Relaxed surfaces of ZnO2 (Pnnm)

Miller indices refer to the conventional cell with roughly a = 3.9 Å, b = 4.8 Å, c = 3.1 Å. A slab's termination, or an adsorbate's site, needn't be the most stable one. Unless it was free, the lattice is the bulk crystal's, which may come from another functional.

A (101) slab (20 O and 10 Zn atoms), relaxed in r2SCAN:
30
Lattice="4.8587 0 0 0 4.9699 0 0 0 24.434" pbc="T T F"
O 4.386 0.004 6.982
O 2.902 2.489 6.982
Zn 4.813 1.93 7.415
Zn 2.475 4.415 7.415
O 1.979 1.525 7.649
O 0.45 4.01 7.649
O 4.413 1.966 9.436
O 2.875 4.451 9.436
Zn 2.414 1.495 9.759
Zn 0.016 3.98 9.759
O 0.435 1.024 10.161
O 1.995 3.509 10.161
O 2.861 1.454 11.835
O 4.427 3.938 11.835
Zn 0 0.989 12.217
Zn 2.429 3.474 12.217
O 1.998 0.525 12.599
O 0.432 3.01 12.599
O 4.424 0.954 14.274
O 2.864 3.439 14.274
Zn 2.445 0.483 14.675
Zn 4.843 2.968 14.675
O 0.445 0.012 14.998
O 1.984 2.497 14.998
O 2.88 0.453 16.786
O 4.408 2.938 16.786
Zn 0.046 0.049 17.019
Zn 2.383 2.534 17.019
O 0.473 1.974 17.452
O 1.956 4.459 17.452

A (010) slab (12 O and 6 Zn atoms), relaxed in r2SCAN:
18
Lattice="3.1419 0 0 0 3.8507 0 0 0 26.9573" pbc="T T F"
O 1.571 1.203 6.966
Zn 0 0.04 7.472
O 1.571 2.481 7.737
O 0 0.624 9.431
Zn 1.571 1.956 9.807
O 0 3.261 10.272
O 1.571 1.347 11.822
Zn 0 0.023 12.27
O 1.571 2.542 12.696
O 0 0.617 14.262
Zn 1.571 1.948 14.687
O 0 3.273 15.135
O 1.571 1.336 16.686
Zn 0 0.031 17.15
O 1.571 2.55 17.526
O 0 0.556 19.22
Zn 1.571 1.965 19.485
O 0 3.128 19.991

A (210) slab (48 O and 24 Zn atoms), relaxed in r2SCAN:
72
Lattice="3.1419 0 0 0 20.905 0 0 0 24.6796" pbc="T T F"
O 0.855 1.417 7.078
O 3.063 7.636 7.395
O 1.287 4.977 7.604
O 0.011 18.133 7.585
Zn 1.121 3.16 7.66
Zn 2.443 0.6 7.758
O 1.538 15.404 7.77
O 1.553 11.656 8.028
O 3.07 8.747 8.111
Zn 1.555 13.595 8.111
Zn 2.868 5.805 8.348
O 0.013 19.238 8.34
Zn 3.109 16.288 8.462
O 2.909 2.983 9.255
O 1.549 11.113 9.344
Zn 1.515 8.977 9.417
O 3.129 13.56 9.442
O 1.786 0.348 9.597
O 1.539 6.889 9.649
Zn 1.637 19.343 9.848
O 2.961 4.241 9.966
O 1.644 17.343 9.961
O 3.14 14.811 10.187
Zn 0.17 1.268 10.499
Zn 3.13 11.876 10.535
O 3.106 9.033 10.838
O 1.529 6.512 11.04
Zn 1.422 4.348 11.271
O 0.104 19.382 11.256
O 1.642 16.951 11.359
Zn 1.577 14.884 11.473
O 1.617 2.275 11.61
O 1.57 12.773 11.615
O 3.129 10.219 11.71
O 0.138 20.626 12.008
Zn 3.094 7.37 12.12
Zn 0.064 17.774 12.515
O 3.019 4.519 12.628
O 0.028 14.925 12.926
O 1.541 1.964 13.026
O 1.587 12.372 13.02
Zn 1.58 10.26 13.162
O 1.516 8.194 13.276
O 3.053 5.762 13.379
Zn 1.735 20.797 13.364
O 1.628 18.633 13.595
O 0.051 16.112 13.797
Zn 2.988 2.971 14.136
Zn 0.028 13.269 14.1
O 0.017 10.333 14.448
O 0.196 -0.002 14.669
O 1.514 7.802 14.674
Zn 1.521 5.801 14.788
O 1.372 3.892 15.039
O 1.619 18.255 14.986
O 0.029 11.585 15.193
Zn 1.642 16.167 15.218
O 1.608 14.031 15.291
O 0.248 1.256 15.381
Zn 0.048 8.856 16.173
O 0.002 5.906 16.295
Zn 0.29 19.339 16.287
Zn 1.603 11.549 16.524
O 0.087 16.397 16.525
O 1.605 13.489 16.607
Zn 0.715 3.64 16.878
O 1.619 9.74 16.866
Zn 2.036 1.079 16.975
O 1.871 20.167 17.032
O 0.005 7.011 17.051
O 0.095 17.508 17.241
O 2.302 2.822 17.558

A (110) slab (20 O and 10 Zn atoms), relaxed in r2SCAN with the first 12 atoms held:
30
Lattice="3.1419 0 0 0 6.1996 0 0 0 28.4884" pbc="T T F"
Zn 0 0.976 11.695
Zn 1.571 4.075 11.695
O 1.571 2.141 12.465
O 0 4.559 13.006
O 0 5.984 13.403
O 1.571 2.202 13.943
Zn 1.571 0.268 14.713
Zn 0 3.367 14.713
O 1.571 4.533 15.483
O 0 0.751 16.024
O 0 2.176 16.421
O 1.571 4.594 16.961
O 0 6.04 7.053
O 0 1.084 7.424
O 1.571 3.582 8.071
Zn 0 4.58 8.505
Zn 1.571 1.793 8.673
O 1.571 6.045 9.439
O 0 2.183 10.071
O 0 3.582 10.46
O 1.571 6.033 10.885
Zn 1.571 2.628 17.743
Zn 0 5.798 17.721
O 1.571 0.683 18.669
O 0 3.128 18.958
O 0 4.556 19.319
O 1.571 0.655 20.176
Zn 1.571 4.884 20.579
Zn 0 2.286 20.869
O 1.571 3.231 21.468
